Relaxed point defects in ScSbS3 (Pnma)

Each is one defect in a periodic cell, named by the atoms that it adds and removes. Nearby atoms may have rearranged, and its site needn't be the most stable one. Unless it was free, the lattice is the bulk crystal's, which may come from another functional.

One Sb vacancy (S36Sb11Sc12, net moment 1 μB), relaxed in r2SCAN+rVV10:
59
Lattice="-9.3796 -3.7491 0 0 -11.2474 0 9.3796 -11.2474 13.0628" pbc="T T T"
S -3.184 -10.308 0.238
S -3.213 -6.573 0.217
S -3.165 -2.821 0.258
Sc -7.987 -14.045 0.517
Sc -7.963 -10.357 0.498
Sc -7.94 -6.544 0.511
S 0.013 -12.198 1.503
S 0.007 -8.432 1.525
S 0.003 -4.695 1.528
Sb -5.095 -8.444 2.005
Sb -5.103 -4.689 2.022
Sb -5.115 -12.189 2.084
S -6.647 -14.076 2.798
S -6.641 -10.302 2.785
S -6.629 -6.567 2.778
S -2.029 -14.091 3.675
S -2.016 -10.289 3.725
S -2.016 -6.535 3.814
Sb -0.397 -15.921 4.178
Sb -0.504 -12.178 4.407
Sb -0.469 -8.426 4.573
S -4.736 -12.193 5.049
S -4.681 -15.974 5.077
S -4.721 -8.425 5.071
Sc -3.318 -14.041 5.994
Sc -3.305 -10.327 6.017
Sc -3.339 -17.881 6.117
S 1.494 -14.047 6.221
S 1.544 -10.37 6.166
S 1.475 -6.675 6.318
S -1.621 -12.211 6.681
S -1.523 -15.873 6.766
S -1.631 -8.476 6.78
Sc 3.098 -15.988 7.062
Sc 3.205 -12.158 7.056
Sc 3.193 -8.428 7.145
S 4.604 -17.777 8.038
S 4.633 -10.345 8.042
Sb -0.024 -14.325 8.132
S 4.465 -14.063 8.089
S 1.115 -10.866 8.112
Sb 0.393 -18.101 8.663
S 1.63 -15.967 9.205
S 2.046 -19.715 9.409
S 6.564 -19.69 10.281
S 6.549 -15.932 10.285
S 6.569 -12.197 10.298
Sb 5.044 -21.556 11.045
Sb 5.016 -17.826 10.992
Sb 5.04 -14.068 11.095
S -0.064 -21.556 11.582
S -0.083 -17.839 11.599
S -0.066 -14.046 11.574
Sc 7.921 -19.672 12.545
Sc 7.875 -15.985 12.524
Sc 7.907 -12.163 12.541
S 3.105 -19.691 12.843
S 3.111 -15.926 12.838
S 3.123 -23.447 12.863
